Relaxed point defects in MnTi2O6 (P42/mnm)

Each is one defect in a periodic cell, named by the atoms that it adds and removes. Nearby atoms may have rearranged, and its site needn't be the most stable one. Unless it was free, the lattice is the bulk crystal's, which may come from another functional.

One Mn vacancy (Mn11O72Ti24, net moment 5 μB), relaxed in r2SCAN+U:
107
Lattice="4.5329 0 8.8162 4.5329 -9.0658 0 13.5987 -9.0658 -8.8162" pbc="T T T"
Ti 15.916 -15.927 -7.334
O 17.202 -17.193 -7.23
O 14.542 -10.033 -7.165
Ti 13.563 -9.035 -5.97
Ti 13.625 -13.64 -5.91
O 16.696 -14.959 -5.816
O 15.042 -12.264 -5.817
O 12.184 -10.461 -5.829
O 10.406 -7.662 -5.826
O 14.499 -14.517 -4.399
O 12.698 -12.68 -4.422
O 17.233 -12.686 -4.396
Mn 11.347 -11.348 -4.399
Mn 15.89 -11.327 -4.4
O 9.946 -10.003 -4.395
O 14.544 -9.979 -4.362
O 12.651 -8.16 -4.382
Mn 11.315 -6.809 -4.404
O 7.702 -5.909 -3.078
O 19.453 -16.683 -2.994
O 16.72 -14.997 -2.969
Ti 13.695 -13.503 -2.968
O 10.469 -12.249 -2.968
O 15.016 -12.197 -2.986
O 12.189 -10.48 -2.963
O 16.8 -10.47 -2.963
Ti 9.063 -9.098 -2.974
Ti 13.6 -9.079 -3.007
O 10.43 -7.683 -2.967
Ti 18.122 -13.607 -2.893
Ti 6.972 -6.652 -1.635
O 12.716 -12.755 -1.455
Ti 11.321 -11.364 -1.482
O 9.902 -9.96 -1.454
O 14.466 -9.925 -1.451
Ti 11.342 -6.833 -1.494
O 9.916 -5.422 -1.453
Ti 20.421 -15.939 -1.445
O 19.001 -14.458 -1.438
O 17.231 -12.748 -1.441
Ti 15.896 -11.258 -1.421
O 8.159 -8.183 -1.444
O 12.704 -8.206 -1.438
O 5.434 -5.488 -1.448
O 3.737 -3.74 -1.435
O 5.521 -9.035 -0.418
O 19.455 -12.198 -0.063
O 7.672 -10.426 -0.052
O 5.749 -7.883 -0.107
O 16.762 -14.962 -0.002
Mn 13.62 -13.6 -0.026
Mn 18.119 -13.601 -0.009
O 14.927 -12.269 -0.004
O 16.728 -10.508 -0.006
O 12.232 -10.444 -0.013
Mn 9.035 -9.062 -0.043
Mn 13.583 -9.074 -0.025
O 10.392 -7.72 -0.012
O 14.935 -7.716 0
O 3.2 -5.929 -0.013
O 7.673 -5.931 -0.005
Mn 4.592 -4.619 0.031
O 5.906 -3.228 0.004
O 19.006 -14.45 1.421
O 12.721 -12.739 1.427
O 17.265 -12.731 1.449
Ti 15.94 -11.286 1.423
O 9.92 -9.961 1.38
O 14.46 -9.944 1.429
O 8.136 -8.215 1.406
O 12.702 -8.216 1.425
Ti 11.319 -6.804 1.438
O 5.417 -5.485 1.437
O 9.915 -5.419 1.438
O 3.691 -3.713 1.403
Ti 11.35 -11.363 1.467
Ti 2.172 -2.246 1.489
Ti 6.942 -6.691 1.629
Ti 9.102 -9.175 2.86
Ti 13.611 -9.072 2.891
O 10.44 -7.701 2.939
O 12.2 -5.962 2.944
Ti 4.453 -4.502 2.943
Ti 9.137 -4.416 2.908
O 15 -12.21 2.983
O 12.191 -10.476 2.965
O 5.923 -7.629 2.963
O 7.685 -5.874 3.024
O 5.918 -3.139 2.966
O 3.196 -1.443 2.972
O 8.106 -8.124 4.337
Mn 11.329 -6.865 4.344
O 9.97 -9.958 4.381
O 12.66 -8.188 4.394
Mn 6.712 -6.75 4.436
O 9.977 -5.481 4.369
O 5.43 -5.415 4.408
O 8.17 -3.616 4.436
Mn 6.763 -2.25 4.417
Ti 8.906 -8.892 5.741
O 7.638 -5.892 5.834
Ti 9.099 -4.645 5.798
O 12.129 -10.434 5.893
O 10.477 -7.694 5.853
O 5.891 -3.085 5.89
O 8.105 -8.175 7.165
Ti 7.003 -2.489 7.353
